Relaxed crystal structures

CaSmGa3O7 (Cmm2), relaxed in r2SCAN:
{"group": "Cmm2", "cell": {"a": 11.1, "b": 11.173, "c": 5.206}, "sites": [["Ca", "4d", 0.1594, 0, 0], ["Sm", "4e", 0, 0.3385, 0.0294], ["Ga", "4c", 0.25, 0.25, 0.5236], ["Ga", "4d", 0.3542, 0, 0.554], ["Ga", "4e", 0, 0.144, 0.4797], ["O", "2a", 0, 0, 0.3143], ["O", "2b", 0, 0.5, 0.7247], ["O", "4d", 0.367, 0, 0.2089], ["O", "4e", 0, 0.1465, 0.8245], ["O", "8f", 0.1232, 0.2221, 0.3069], ["O", "8f", 0.213, 0.3749, 0.7353]]}

CaNdAl3O7 (Cmm2), relaxed in r2SCAN:
{"group": "Cmm2", "cell": {"a": 10.877, "b": 11.067, "c": 5.11}, "sites": [["Ca", "4d", 0.1588, 0, 0], ["Nd", "4e", 0, 0.337, 0.0256], ["Al", "4c", 0.25, 0.25, 0.5229], ["Al", "4d", 0.3537, 0, 0.5575], ["Al", "4e", 0, 0.1416, 0.4748], ["O", "2a", 0, 0, 0.3295], ["O", "2b", 0, 0.5, 0.7009], ["O", "4d", 0.3621, 0, 0.2185], ["O", "4e", 0, 0.1437, 0.813], ["O", "8f", 0.1236, 0.217, 0.3227], ["O", "8f", 0.2118, 0.375, 0.7175]]}

SrSmGa3O7 (Cmm2), relaxed in r2SCAN:
{"group": "Cmm2", "cell": {"a": 11.201, "b": 11.351, "c": 5.273}, "sites": [["Sr", "4e", 0, 0.1616, 0], ["Sm", "4d", 0.3394, 0, 0.0222], ["Ga", "4c", 0.25, 0.25, 0.505], ["Ga", "4d", 0.1482, 0, 0.4742], ["Ga", "4e", 0, 0.3588, 0.5441], ["O", "2a", 0, 0, 0.3322], ["O", "2b", 0, 0.5, 0.7199], ["O", "4d", 0.155, 0, 0.8137], ["O", "4e", 0, 0.3729, 0.2027], ["O", "8f", 0.127, 0.2921, 0.7135], ["O", "8f", 0.2207, 0.1228, 0.2962]]}

BaNdAl3O7 (Cmm2), relaxed in r2SCAN:
{"group": "Cmm2", "cell": {"a": 11.191, "b": 11.337, "c": 5.286}, "sites": [["Ba", "4e", 0, 0.1606, 0], ["Nd", "4d", 0.3402, 0, 0.0244], ["Al", "4c", 0.25, 0.25, 0.4974], ["Al", "4d", 0.1494, 0, 0.4732], ["Al", "4e", 0, 0.3619, 0.5441], ["O", "2a", 0, 0, 0.384], ["O", "2b", 0, 0.5, 0.7004], ["O", "4d", 0.1648, 0, 0.7975], ["O", "4e", 0, 0.375, 0.215], ["O", "8f", 0.1263, 0.2942, 0.679], ["O", "8f", 0.2165, 0.1221, 0.3127]]}
